Relaxed point defects in LaZnAsO (R-3m)

Each is one defect in a periodic cell, named by the atoms that it adds and removes. Nearby atoms may have rearranged, and its site needn't be the most stable one. Unless it was free, the lattice is the bulk crystal's, which may come from another functional.

La in place of one As atom (As13La15O14Zn14, charge +6), loosely relaxed in r2SCAN+rVV10:
56
Lattice="-10.2183 -3.5397 0 -8.1746 7.0794 0 -2.0437 -1.1799 -10.6523" pbc="T T T"
O -16.336 -0.005 -9.863
O -12.317 0.017 -9.866
O -8.158 -0.019 -9.851
O -4.171 0.022 -9.895
O -10.216 3.435 -9.912
O -14.221 3.623 -9.848
La -12.463 -2.304 -9.264
La -10.251 1.104 -9.27
La -14.321 1.21 -9.267
La -6.164 1.203 -9.267
La -8.216 4.54 -9.295
La -12.102 4.775 -9.321
La -7.975 -2.265 -9.199
O -9.94 6.058 -8.383
As -12.279 2.323 -7.17
As -10.273 -1.358 -7.139
As -6.13 -1.219 -7.093
As -14.297 -1.142 -7.089
As -16.493 2.38 -7.129
As -8.16 2.397 -7.126
Zn -8.194 0.082 -6.39
Zn -12.238 -0.01 -6.283
La -19.483 2.846 -6.305
Zn -14.224 3.468 -6.341
Zn -6.127 3.554 -6.277
Zn -10.256 2.983 -6.176
Zn -4.571 0.287 -6.13
Zn -8.487 -2.546 -5.789
Zn -10.336 -1.144 -4.46
Zn -8.11 2.348 -4.459
Zn -12.341 2.369 -4.5
Zn -6.126 -1.208 -4.387
Zn -14.255 -1.096 -4.435
Zn -16.4 2.246 -4.435
As -8.205 -0.024 -3.827
As -4.08 0.03 -3.781
As -14.37 3.52 -3.784
As -10.216 3.539 -3.825
As -10.191 -3.496 -3.659
As -12.262 0.067 -3.714
As -6.109 3.503 -3.717
Zn -10.258 5.877 -3.456
La -8.19 -2.345 -1.735
La -14.296 1.193 -1.571
La -10.206 1.198 -1.572
La -6.14 1.165 -1.564
La -2.072 1.284 -1.57
La -8.099 4.648 -1.583
La -12.349 4.664 -1.521
O -10.201 5.896 -1.204
O -8.158 2.299 -1.004
O -12.268 2.387 -0.986
O -4.125 2.375 -0.995
O -10.111 -1.221 -0.908
O -16.347 2.481 -0.929
O -6.265 -1.285 -0.848

La in place of one As atom (As13La15O14Zn14, charge -2), loosely relaxed in r2SCAN+rVV10:
56
Lattice="-10.2183 -3.5397 0 -8.1746 7.0794 0 -2.0437 -1.1799 -10.6523" pbc="T T T"
O -12.288 0.22 -9.906
O -10.158 -3.405 -9.805
O -4.152 0.152 -9.841
O -10.228 3.389 -9.795
O -16.364 0.001 -9.723
O -8.196 -0.031 -9.74
O -14.244 3.544 -9.727
La -12.282 -2.015 -9.525
La -8.159 -2.385 -9.12
La -14.329 1.237 -9.14
La -10.194 1.187 -9.15
La -6.163 1.184 -9.142
La -18.474 1.227 -9.035
La -12.148 4.784 -9.05
La -2.01 -0.493 -7.615
As -14.189 -1.502 -7.013
As -10.35 -1.478 -6.988
As -6.278 -1.279 -6.957
As -12.19 2.308 -6.975
As -8.21 2.271 -6.959
As -16.191 2.139 -6.926
Zn -10.167 3.868 -6.422
Zn -12.292 -0.067 -6.29
Zn -8.346 -0.133 -6.28
Zn -6.031 3.268 -6.269
Zn -14.245 3.447 -6.24
Zn -4.216 -0.514 -5.949
Zn -18.232 2.979 -5.919
Zn -10.216 5.907 -4.641
Zn -14.298 -1.208 -4.435
Zn -10.259 -1.217 -4.423
Zn -12.203 2.406 -4.443
Zn -8.227 2.435 -4.437
Zn -6.203 -1.133 -4.337
Zn -16.265 2.368 -4.307
As -12.287 0.035 -3.673
As -8.224 0.053 -3.684
As -6.119 3.54 -3.656
As -14.261 3.59 -3.614
As -10.218 3.641 -3.621
As -10.174 -3.503 -3.488
As -4.1 0.041 -3.507
La -10.232 1.343 -1.677
La -8.138 -2.352 -1.481
La -14.327 1.202 -1.458
La -6.146 1.189 -1.49
La -2.065 1.187 -1.518
La -12.217 4.773 -1.456
La -8.169 4.76 -1.471
O -10.218 -1.017 -1.089
O -6.083 -1.167 -0.857
O -8.149 2.347 -0.924
O -12.318 2.4 -0.891
O -4.157 2.399 -0.877
O -16.319 2.382 -0.825
O -10.195 5.942 -0.816

La in place of one As atom (As13La15O14Zn14, charge +3, atomic moments summing to 0.5 μB), loosely relaxed in r2SCAN+rVV10:
56
Lattice="-10.2183 -3.5397 0 -8.1746 7.0794 0 -2.0437 -1.1799 -10.6523" pbc="T T T"
O -8.233 -0.061 -9.794
O -4.14 -0.066 -9.826
O -16.394 -0.039 -9.802
O -12.313 -0.019 -9.818
O -14.376 3.514 -9.815
O -10.291 3.535 -9.831
O -10.387 -3.615 -9.683
La -12.38 -2.318 -9.269
La -12.344 4.663 -9.26
La -8.249 -2.403 -9.19
La -18.415 1.072 -9.245
La -14.351 1.129 -9.174
La -10.255 1.148 -9.184
La -6.205 1.141 -9.157
As -12.257 2.298 -7.098
As -8.302 2.463 -7.053
As -14.292 -1.391 -7.022
As -6.259 -1.264 -7.033
As -10.283 -1.212 -6.999
As -16.475 2.284 -6.972
Zn -3.972 -0.502 -6.376
Zn -14.259 3.364 -6.357
Zn -10.493 3.925 -6.435
Zn -12.374 -0.03 -6.268
Zn -8.229 0.192 -6.299
Zn -6.119 3.357 -6.279
La -11.107 -3.917 -6.199
Zn -8.277 -2.426 -5.751
Zn -14.32 -1.191 -4.491
Zn -12.33 2.371 -4.511
Zn -8.221 2.376 -4.504
Zn -6.131 -1.174 -4.425
Zn -10.308 -1.102 -4.371
Zn -16.394 2.221 -4.382
As -4.105 0.008 -3.776
As -10.265 3.537 -3.831
As -12.327 0.045 -3.684
As -8.205 0 -3.712
As -14.394 3.532 -3.73
As -6.156 3.455 -3.676
As -10.174 -3.496 -3.544
Zn -10.287 5.859 -3.464
La -14.342 1.139 -1.552
La -10.26 1.203 -1.572
La -8.237 -2.378 -1.479
La -6.171 1.139 -1.533
La -2.126 1.237 -1.526
La -12.402 4.635 -1.532
La -8.155 4.635 -1.529
O -10.288 5.849 -1.095
O -10.279 -1.155 -0.934
O -6.228 -1.243 -0.897
O -16.365 2.324 -0.926
O -12.31 2.328 -0.918
O -8.198 2.322 -0.916
O -4.152 2.328 -0.897

La in place of one As atom (As13La15O14Zn14, charge +1, atomic moments summing to 0.4 μB), relaxed in r2SCAN+rVV10:
56
Lattice="-10.2183 -3.5397 0 -8.1746 7.0794 0 -2.0437 -1.1799 -10.6523" pbc="T T T"
O -16.389 -0.066 -9.825
O -12.338 -0.017 -9.832
O -8.222 -0.043 -9.775
O -4.161 -0.017 -9.82
O -14.377 3.517 -9.783
O -10.267 3.525 -9.833
O -10.336 -3.603 -9.602
La -12.375 -2.326 -9.277
La -18.409 1.06 -9.263
La -14.337 1.141 -9.176
La -6.194 1.145 -9.163
La -10.264 1.169 -9.183
La -12.315 4.695 -9.196
La -8.211 -2.385 -9.146
As -14.237 -1.43 -6.975
As -6.161 -1.196 -6.971
As -10.319 -1.002 -7.045
As -16.27 2.156 -7.006
As -12.152 2.415 -7.041
As -8.314 2.548 -6.984
La -10.766 -3.777 -6.557
Zn -14.206 3.412 -6.4
Zn -3.797 -0.466 -6.293
Zn -12.395 0.065 -6.272
Zn -8.224 0.217 -6.304
Zn -6.074 3.308 -6.287
Zn -10.405 4.087 -6.333
Zn -8.199 -2.412 -5.638
Zn -12.325 2.332 -4.477
Zn -10.343 -1.207 -4.424
Zn -6.162 -1.159 -4.361
Zn -16.464 2.214 -4.426
Zn -4.163 2.265 -4.436
Zn -8.311 2.378 -4.447
Zn -10.449 5.763 -4.291
As -10.365 -3.621 -3.663
As -12.364 -0.025 -3.686
As -8.273 -0.024 -3.699
As -6.203 3.442 -3.665
As -14.413 3.505 -3.735
As -4.187 -0.032 -3.575
As -10.34 3.471 -3.593
La -14.358 1.121 -1.575
La -10.293 1.168 -1.572
La -8.266 4.666 -1.556
La -8.253 -2.405 -1.52
La -6.209 1.136 -1.518
La -2.148 1.133 -1.548
La -12.345 4.67 -1.52
O -6.275 -1.261 -0.858
O -10.273 -1.225 -0.935
O -16.394 2.339 -0.943
O -12.347 2.313 -0.906
O -8.232 2.317 -0.912
O -4.168 2.314 -0.9
O -10.303 5.857 -0.878

La in place of one As atom (As13La15O14Zn14, charge +5, atomic moments summing to 0.5 μB), loosely relaxed in r2SCAN+rVV10:
56
Lattice="-10.2183 -3.5397 0 -8.1746 7.0794 0 -2.0437 -1.1799 -10.6523" pbc="T T T"
O -16.313 -0.023 -9.858
O -12.312 0.035 -9.874
O -4.179 0.018 -9.903
O -10.225 3.441 -9.893
O -8.164 -0.028 -9.847
O -14.208 3.639 -9.848
La -12.477 -2.29 -9.269
La -18.417 0.996 -9.268
La -10.253 1.113 -9.257
La -14.318 1.214 -9.256
La -6.168 1.186 -9.257
La -12.094 4.803 -9.279
La -7.986 -2.279 -9.188
O -9.805 6.115 -8.491
As -12.288 2.336 -7.15
As -10.331 -1.321 -7.139
As -14.34 -1.179 -7.072
As -6.209 -1.226 -7.052
As -16.495 2.354 -7.134
As -8.174 2.381 -7.099
La -11.488 -4.155 -6.303
Zn -12.309 -0.013 -6.285
Zn -4.339 0.048 -6.266
Zn -8.245 0.061 -6.344
Zn -14.273 3.455 -6.341
Zn -6.131 3.54 -6.268
Zn -10.262 3.022 -6.173
Zn -8.613 -2.608 -5.843
Zn -14.276 -1.145 -4.473
Zn -12.327 2.385 -4.494
Zn -6.114 -1.186 -4.444
Zn -10.315 -1.098 -4.438
Zn -16.338 2.251 -4.438
Zn -8.099 2.359 -4.434
As -8.187 -0.002 -3.792
As -4.063 0.021 -3.79
As -14.337 3.543 -3.769
As -10.204 3.551 -3.815
As -10.158 -3.495 -3.705
As -12.281 0.067 -3.72
As -6.091 3.509 -3.703
Zn -10.23 5.885 -3.417
La -8.192 -2.349 -1.739
La -14.289 1.196 -1.566
La -10.202 1.213 -1.58
La -6.136 1.158 -1.567
La -2.074 1.286 -1.586
La -8.082 4.658 -1.566
La -12.342 4.677 -1.52
O -10.173 5.907 -1.199
O -8.15 2.313 -0.992
O -12.265 2.396 -0.98
O -4.128 2.371 -0.993
O -10.123 -1.206 -0.92
O -16.337 2.48 -0.921
O -6.267 -1.291 -0.849

La in place of one As atom (As13La15O14Zn14, charge -1, atomic moments summing to 0.5 μB), loosely relaxed in r2SCAN+rVV10:
56
Lattice="-10.2183 -3.5397 0 -8.1746 7.0794 0 -2.0437 -1.1799 -10.6523" pbc="T T T"
O -12.286 0.251 -9.917
O -10.189 -3.5 -9.773
O -4.094 0.071 -9.789
O -10.209 3.422 -9.817
O -16.359 -0.019 -9.739
O -8.187 -0.026 -9.741
O -14.28 3.536 -9.744
La -12.264 -1.963 -9.512
La -8.183 -2.387 -9.105
La -18.417 1.134 -9.131
La -6.134 1.149 -9.118
La -14.34 1.225 -9.132
La -10.187 1.194 -9.147
La -12.21 4.698 -9.121
La -12.239 -3.866 -7.56
As -14.199 -1.455 -7.021
As -10.316 -1.438 -6.981
As -6.229 -1.286 -6.966
As -12.207 2.305 -6.998
As -8.221 2.289 -6.974
As -16.287 2.179 -6.943
Zn -10.197 3.954 -6.489
Zn -12.276 -0.062 -6.285
Zn -8.297 -0.105 -6.275
Zn -6.063 3.306 -6.276
Zn -14.272 3.43 -6.252
Zn -4.225 -0.467 -5.88
Zn -18.258 3.061 -5.817
Zn -10.222 5.934 -4.598
Zn -12.194 2.4 -4.467
Zn -14.296 -1.204 -4.431
Zn -10.243 -1.212 -4.387
Zn -8.232 2.433 -4.45
Zn -6.201 -1.154 -4.32
Zn -16.273 2.35 -4.292
As -12.278 0.028 -3.681
As -8.209 0.052 -3.681
As -6.117 3.526 -3.667
As -14.26 3.568 -3.634
As -10.22 3.647 -3.649
As -4.102 0.048 -3.475
As -10.165 -3.493 -3.428
La -10.23 1.355 -1.699
La -8.125 -2.366 -1.487
La -14.302 1.171 -1.495
La -6.147 1.18 -1.484
La -2.059 1.178 -1.506
La -12.244 4.748 -1.49
La -8.169 4.734 -1.513
O -10.21 -1.018 -1.06
O -12.324 2.387 -0.897
O -8.141 2.351 -0.926
O -4.11 2.367 -0.855
O -6.119 -1.183 -0.843
O -16.304 2.343 -0.849
O -10.209 5.903 -0.831

La in place of one Zn atom (As14La15O14Zn13, charge +1), relaxed in r2SCAN+rVV10:
56
Lattice="-10.2183 -3.5397 0 -8.1746 7.0794 0 -2.0437 -1.1799 -10.6523" pbc="T T T"
O -16.353 0.004 -9.77
O -12.263 -0.021 -9.755
O -8.193 0.018 -9.752
O -4.094 -0.024 -9.782
O -14.277 3.551 -9.784
O -10.232 3.569 -9.781
O -10.205 -3.528 -9.748
La -12.266 4.715 -9.197
La -12.253 -2.368 -9.137
La -8.172 -2.343 -9.126
La -18.371 1.183 -9.142
La -14.302 1.163 -9.143
La -10.231 1.179 -9.125
La -6.143 1.182 -9.135
As -10.232 5.882 -7.055
As -14.316 -1.164 -7.027
As -10.218 -1.166 -7.014
As -6.144 -1.197 -7.029
As -12.273 2.338 -7.027
As -8.149 2.339 -7.02
As -16.319 2.355 -7.024
Zn -10.131 -3.499 -6.282
Zn -4.178 0.054 -6.285
Zn -10.207 3.433 -6.28
Zn -14.275 3.545 -6.258
Zn -6.134 3.555 -6.25
Zn -12.267 -0.015 -6.248
Zn -8.172 -0.006 -6.232
Zn -6.251 -1.243 -4.441
Zn -14.366 -1.066 -4.44
Zn -10.23 -1.067 -4.433
Zn -12.289 2.264 -4.441
Zn -8.052 2.294 -4.439
Zn -16.209 2.365 -4.444
La -10.243 5.899 -4.25
As -9.936 -3.383 -3.66
As -4.401 0.177 -3.663
As -10.177 3.21 -3.662
As -12.302 -0.042 -3.636
As -8.188 -0.003 -3.626
As -14.216 3.539 -3.638
As -6.147 3.613 -3.632
La -8.126 -2.34 -1.48
La -10.223 1.136 -1.482
La -14.302 1.183 -1.503
La -6.173 1.217 -1.475
La -2.057 1.245 -1.476
La -12.309 4.686 -1.471
La -8.113 4.703 -1.475
O -10.221 5.898 -1.07
O -10.219 -1.209 -0.864
O -6.101 -1.169 -0.857
O -16.334 2.362 -0.865
O -12.26 2.354 -0.869
O -8.195 2.381 -0.859
O -4.086 2.365 -0.864

Zn in place of one O atom (As14La14O13Zn15, charge +2), relaxed in r2SCAN+rVV10:
56
Lattice="-10.2183 -3.5397 0 -8.1746 7.0794 0 -2.0437 -1.1799 -10.6523" pbc="T T T"
O -4.083 -0.04 -9.801
O -14.289 3.56 -9.794
O -10.269 3.568 -9.808
O -10.254 -3.536 -9.731
O -16.34 -0.003 -9.709
O -8.156 -0.026 -9.719
O -12.243 0.054 -9.725
La -8.195 -2.357 -9.077
La -12.251 -2.33 -9.102
La -18.367 1.188 -9.103
La -14.295 1.165 -9.08
La -10.209 1.175 -9.08
La -6.146 1.174 -9.082
La -12.279 4.714 -9.13
As -10.227 5.889 -7.119
As -14.292 -1.198 -6.962
As -10.221 -1.181 -6.956
As -6.125 -1.192 -6.969
As -16.364 2.347 -6.958
As -12.265 2.378 -6.972
As -8.177 2.364 -6.955
Zn -10.219 -3.528 -6.241
Zn -12.253 0.02 -6.231
Zn -8.168 0.002 -6.209
Zn -4.088 -0.01 -6.247
Zn -14.324 3.538 -6.238
Zn -10.215 3.538 -6.242
Zn -6.114 3.526 -6.233
Zn -10.219 5.894 -4.744
Zn -14.21 -1.185 -4.387
Zn -10.216 -1.164 -4.372
Zn -6.144 -1.19 -4.379
Zn -16.395 2.282 -4.384
Zn -12.301 2.439 -4.388
Zn -8.148 2.351 -4.371
As -14.397 3.529 -3.65
As -10.268 -3.563 -3.608
As -8.171 0.008 -3.613
As -4.029 -0.031 -3.61
As -12.221 0.097 -3.641
As -6.056 3.467 -3.642
As -10.209 3.607 -3.608
Zn -10.23 5.882 -2.31
La -8.243 -2.345 -1.466
La -12.261 -2.014 -1.474
La -6.097 1.12 -1.457
La -14.297 1.177 -1.464
La -10.17 1.252 -1.466
La -12.58 4.54 -1.469
La -7.86 4.553 -1.476
O -6.223 -1.212 -0.826
O -10.2 -1.071 -0.838
O -12.279 2.302 -0.828
O -8.09 2.306 -0.829
O -16.274 2.37 -0.836
O -4.117 2.402 -0.83

Zn in place of one O atom (As14La14O13Zn15, charge -2), loosely relaxed in r2SCAN+rVV10:
56
Lattice="-10.2183 -3.5397 0 -8.1746 7.0794 0 -2.0437 -1.1799 -10.6523" pbc="T T T"
O -10.244 -3.52 -9.768
O -16.345 -0.015 -9.774
O -12.233 -0.023 -9.764
O -8.186 -0.001 -9.773
O -4.089 0.188 -9.778
O -14.529 3.423 -9.775
O -10 3.455 -9.782
La -8.191 -2.35 -9.155
La -14.285 1.165 -9.157
La -10.235 1.188 -9.16
La -6.156 1.172 -9.162
La -12.26 4.747 -9.177
La -12.252 -2.355 -9.145
La -18.371 1.198 -9.146
As -6.119 -1.186 -7.062
As -12.259 2.389 -7.088
As -14.299 -1.193 -7.031
As -10.208 -1.176 -7.026
As -16.364 2.358 -7.04
As -8.168 2.359 -7.016
As -10.229 5.884 -7.033
Zn -12.252 0.035 -6.316
Zn -8.157 0.006 -6.27
Zn -14.319 3.541 -6.32
Zn -6.111 3.543 -6.289
Zn -10.221 -3.525 -6.228
Zn -4.084 -0.004 -6.23
Zn -10.205 3.536 -6.226
Zn -16.427 2.326 -4.457
Zn -12.269 2.428 -4.479
Zn -14.26 -1.231 -4.447
Zn -10.21 -1.2 -4.432
Zn -6.127 -1.169 -4.44
Zn -8.204 2.353 -4.428
Zn -10.227 5.885 -4.405
As -12.242 0.075 -3.76
As -14.385 3.528 -3.764
As -8.17 0.001 -3.679
As -6.084 3.489 -3.734
As -10.263 -3.553 -3.648
As -4.06 -0.033 -3.647
As -10.229 3.574 -3.64
La -8.282 -2.377 -1.502
La -12.254 -1.99 -1.498
La -6.065 1.095 -1.506
La -14.303 1.175 -1.536
La -10.171 1.279 -1.505
La -12.597 4.526 -1.485
La -7.838 4.535 -1.493
Zn -10.227 5.891 -1.279
O -6.282 -1.193 -0.895
O -10.168 -1.043 -0.899
O -12.301 2.242 -0.899
O -8.087 2.249 -0.899
O -16.226 2.404 -0.892
O -4.148 2.443 -0.907

Zn in place of one O atom (As14La14O13Zn15, charge -4), relaxed in r2SCAN+rVV10:
56
Lattice="-10.2183 -3.5397 0 -8.1746 7.0794 0 -2.0437 -1.1799 -10.6523" pbc="T T T"
O -10.21 -3.493 -9.794
O -16.339 -0.021 -9.783
O -12.222 -0.033 -9.785
O -8.212 0.016 -9.785
O -4.089 0.389 -9.756
O -14.818 3.232 -9.82
O -9.81 3.361 -9.774
La -12.241 -2.361 -9.181
La -8.188 -2.338 -9.195
La -14.275 1.135 -9.181
La -18.343 1.221 -9.181
La -10.238 1.198 -9.187
La -6.162 1.162 -9.186
La -12.182 4.785 -8.837
As -10.16 5.925 -7.057
As -14.295 -1.192 -7.015
As -10.204 -1.172 -7.024
As -6.128 -1.166 -7.029
As -16.346 2.364 -7.013
As -12.232 2.352 -7.043
As -8.149 2.374 -7.011
Zn -16.316 0.013 -6.281
Zn -12.252 0 -6.293
Zn -8.174 0.027 -6.274
Zn -14.303 3.534 -6.311
Zn -10.231 -3.54 -6.208
Zn -3.996 -0.018 -6.211
Zn -10.161 3.622 -6.217
Zn -14.3 -1.179 -4.45
Zn -16.402 2.334 -4.456
Zn -10.221 -1.18 -4.436
Zn -6.158 -1.179 -4.437
Zn -8.157 2.346 -4.441
Zn -12.264 2.384 -4.439
As -10.224 -3.522 -3.704
As -12.259 0.035 -3.716
As -8.187 0.001 -3.69
As -4.133 0.014 -3.731
As -14.35 3.528 -3.745
As -10.202 3.507 -3.738
As -6.107 3.527 -3.692
Zn -10.255 5.879 -3.301
La -8.274 -2.375 -1.526
La -12.259 -2.131 -1.481
La -6.068 1.11 -1.52
La -14.304 1.166 -1.537
La -10.173 1.275 -1.522
La -12.524 4.561 -1.493
La -7.964 4.615 -1.484
O -6.291 -1.164 -0.956
O -10.165 -1.055 -0.939
O -12.296 2.196 -0.942
O -8.095 2.256 -0.941
O -16.209 2.418 -0.927
O -4.165 2.448 -0.928
Zn -10.272 5.868 -0.839

Zn in place of one O atom (As14La14O13Zn15, charge -1, atomic moments summing to 0.5 μB), loosely relaxed in r2SCAN+rVV10:
56
Lattice="-10.2183 -3.5397 0 -8.1746 7.0794 0 -2.0437 -1.1799 -10.6523" pbc="T T T"
O -10.241 -3.553 -9.758
O -16.361 -0.022 -9.764
O -12.221 -0.001 -9.758
O -8.174 -0.012 -9.757
O -4.061 0.123 -9.777
O -14.42 3.464 -9.775
O -10.166 3.533 -9.814
La -12.281 4.746 -9.266
La -18.392 1.18 -9.151
La -10.227 1.192 -9.152
La -8.196 -2.362 -9.131
La -12.229 -2.346 -9.114
La -14.291 1.158 -9.136
La -6.156 1.18 -9.133
As -12.255 2.395 -7.096
As -14.294 -1.2 -7.001
As -10.2 -1.173 -7.016
As -6.101 -1.191 -7.034
As -16.37 2.342 -7.038
As -8.165 2.349 -7.029
As -10.221 5.873 -7.038
Zn -12.248 0.046 -6.307
Zn -8.139 -0.002 -6.26
Zn -14.319 3.526 -6.321
Zn -6.12 3.529 -6.277
Zn -10.218 -3.529 -6.23
Zn -4.061 -0.017 -6.22
Zn -10.201 3.513 -6.239
Zn -16.424 2.323 -4.451
Zn -12.27 2.434 -4.489
Zn -10.205 5.86 -4.476
Zn -14.248 -1.232 -4.409
Zn -10.205 -1.191 -4.422
Zn -6.096 -1.182 -4.423
Zn -8.2 2.339 -4.432
As -12.238 0.089 -3.768
As -14.383 3.512 -3.76
As -8.152 -0.009 -3.674
As -6.09 3.481 -3.714
As -10.226 3.55 -3.657
As -10.264 -3.547 -3.648
As -4.016 -0.049 -3.586
Zn -10.325 6.008 -1.574
La -8.249 -2.389 -1.504
La -12.236 -1.869 -1.461
La -6.077 1.098 -1.491
La -14.313 1.165 -1.53
La -10.167 1.259 -1.505
La -12.621 4.485 -1.482
La -7.929 4.567 -1.544
O -6.277 -1.187 -0.868
O -10.116 -1.06 -0.864
O -12.278 2.266 -0.872
O -8.092 2.29 -0.886
O -16.273 2.361 -0.892
O -4.18 2.434 -0.876

Zn in place of one O atom (As14La14O13Zn15, charge -3, atomic moments summing to 0.5 μB), relaxed in r2SCAN+rVV10:
56
Lattice="-10.2183 -3.5397 0 -8.1746 7.0794 0 -2.0437 -1.1799 -10.6523" pbc="T T T"
O -15.708 2.709 -10.194
O -10.283 -3.447 -9.818
O -16.311 -0.138 -9.804
O -12.176 0.043 -9.806
O -8.173 0.037 -9.806
O -3.959 0.212 -9.739
O -9.918 3.593 -9.731
La -8.169 -2.365 -9.278
La -14.287 1.171 -9.264
La -12.193 -2.264 -9.166
La -6.098 1.105 -9.196
La -18.163 1.292 -9.232
La -10.179 1.273 -9.202
La -11.884 4.912 -8.83
As -6.039 -1.161 -7.067
As -14.249 -1.142 -7.057
As -12.18 2.407 -7.085
As -8.084 2.416 -7.058
As -10.116 -1.119 -7.049
As -16.297 2.409 -7
As -10.003 6.003 -6.986
Zn -14.242 3.558 -6.391
Zn -16.265 0.042 -6.293
Zn -12.194 0.038 -6.326
Zn -8.082 0.071 -6.304
Zn -10.136 -3.439 -6.154
Zn -3.911 0.016 -6.22
Zn -10.093 3.666 -6.214
Zn -14.314 -1.187 -4.483
Zn -6.169 -1.208 -4.494
Zn -16.479 2.299 -4.477
Zn -8.183 2.34 -4.486
Zn -12.295 2.352 -4.497
Zn -10.245 -1.188 -4.444
As -14.425 3.478 -3.827
As -12.276 0.007 -3.741
As -8.196 -0.007 -3.732
As -4.149 0 -3.748
As -10.241 3.493 -3.741
As -6.146 3.512 -3.696
As -10.269 -3.535 -3.631
Zn -10.319 5.846 -3.27
La -6.062 1.148 -1.551
La -12.734 4.43 -1.616
La -8.262 -2.343 -1.544
La -12.241 -2.184 -1.492
La -14.309 1.134 -1.548
La -10.144 1.275 -1.544
La -8.024 4.672 -1.477
O -6.368 -1.069 -1.031
O -12.254 2.071 -1.026
O -16.252 2.394 -0.954
O -10.182 -1.067 -0.943
O -8.056 2.363 -0.926
O -4.077 2.4 -0.948
Zn -10.634 5.687 -0.709

Zn in place of one As atom (As13La14O14Zn15, charge +1), loosely relaxed in r2SCAN+rVV10:
56
Lattice="-10.2183 -3.5397 0 -8.1746 7.0794 0 -2.0437 -1.1799 -10.6523" pbc="T T T"
O -10.171 -3.503 -9.821
O -16.327 0.01 -9.775
O -12.235 0.003 -9.771
O -8.165 0.051 -9.762
O -14.259 3.567 -9.762
O -4.043 0.005 -9.74
O -10.197 3.629 -9.748
La -12.198 -2.339 -9.191
La -8.14 -2.327 -9.173
La -18.329 1.229 -9.191
La -14.267 1.176 -9.163
La -10.202 1.243 -9.154
La -12.251 4.74 -9.166
La -6.103 1.2 -9.15
As -14.216 -1.282 -6.955
As -10.172 -1.101 -7.045
As -6.127 -1.124 -6.98
As -16.21 2.313 -7.045
As -12.23 2.391 -6.981
As -8.203 2.497 -6.973
Zn -10.029 6.001 -6.819
Zn -9.996 -3.465 -6.469
Zn -12.237 -0.001 -6.222
Zn -8.176 0.097 -6.225
Zn -6.068 3.504 -6.22
Zn -14.267 3.59 -6.241
Zn -4.077 -0.116 -6.086
Zn -10.277 3.53 -6.094
Zn -10.266 -1.213 -4.438
Zn -6.203 -1.176 -4.379
Zn -16.399 2.34 -4.437
Zn -12.329 2.321 -4.376
Zn -4.11 2.338 -4.379
Zn -8.192 2.369 -4.382
Zn -10.519 5.783 -4.4
As -10.396 -3.629 -3.932
As -8.239 0.006 -3.654
As -14.357 3.543 -3.656
As -12.287 -0.016 -3.64
As -10.273 3.501 -3.583
As -6.148 3.542 -3.635
As -4.191 0.015 -3.531
La -8.171 -2.336 -1.54
La -14.304 1.18 -1.517
La -10.231 1.181 -1.495
La -6.156 1.205 -1.483
La -2.049 1.18 -1.499
La -12.285 4.727 -1.487
La -8.186 4.755 -1.504
O -10.217 -1.2 -0.916
O -6.153 -1.173 -0.884
O -16.355 2.388 -0.924
O -12.263 2.351 -0.873
O -8.184 2.414 -0.877
O -4.068 2.358 -0.869
O -10.214 5.913 -0.877

Zn in place of one As atom (As13La14O14Zn15, charge +3), relaxed in r2SCAN+rVV10:
56
Lattice="-10.2183 -3.5397 0 -8.1746 7.0794 0 -2.0437 -1.1799 -10.6523" pbc="T T T"
O -10.261 -3.553 -9.756
O -16.351 0.009 -9.792
O -12.253 0.006 -9.789
O -8.176 0.011 -9.783
O -4.035 -0.016 -9.764
O -14.307 3.561 -9.794
O -10.218 3.609 -9.763
La -12.253 -2.303 -9.196
La -8.187 -2.349 -9.165
La -18.344 1.166 -9.199
La -14.293 1.19 -9.187
La -10.209 1.204 -9.167
La -6.118 1.179 -9.171
La -12.301 4.71 -9.229
As -14.259 -1.159 -7.027
As -10.25 -1.161 -7.027
As -6.137 -1.17 -7.036
As -16.326 2.311 -7.028
As -12.263 2.397 -7.033
As -8.163 2.38 -7.033
Zn -10.208 5.931 -6.557
Zn -9.93 -3.391 -6.173
Zn -12.253 0.02 -6.205
Zn -8.202 0.01 -6.221
Zn -4.318 0.146 -6.187
Zn -10.207 3.334 -6.211
Zn -6.118 3.512 -6.217
Zn -14.299 3.563 -6.224
Zn -6.193 -1.218 -4.418
Zn -14.287 -1.127 -4.407
Zn -10.243 -1.119 -4.395
Zn -16.312 2.309 -4.407
Zn -12.32 2.358 -4.423
Zn -8.125 2.35 -4.42
Zn -10.239 5.894 -3.978
As -10.209 -3.524 -3.733
As -8.178 0.014 -3.661
As -4.118 0.013 -3.728
As -14.326 3.544 -3.652
As -10.218 3.531 -3.731
As -12.263 0.033 -3.643
As -6.119 3.531 -3.643
La -8.173 -2.346 -1.504
La -14.298 1.183 -1.53
La -10.213 1.197 -1.522
La -6.142 1.196 -1.498
La -2.037 1.22 -1.505
La -12.306 4.708 -1.52
La -8.144 4.725 -1.504
O -10.234 5.898 -0.952
O -10.214 -1.157 -0.907
O -6.15 -1.183 -0.888
O -4.068 2.34 -0.89
O -16.343 2.366 -0.906
O -12.25 2.375 -0.9
O -8.17 2.393 -0.891
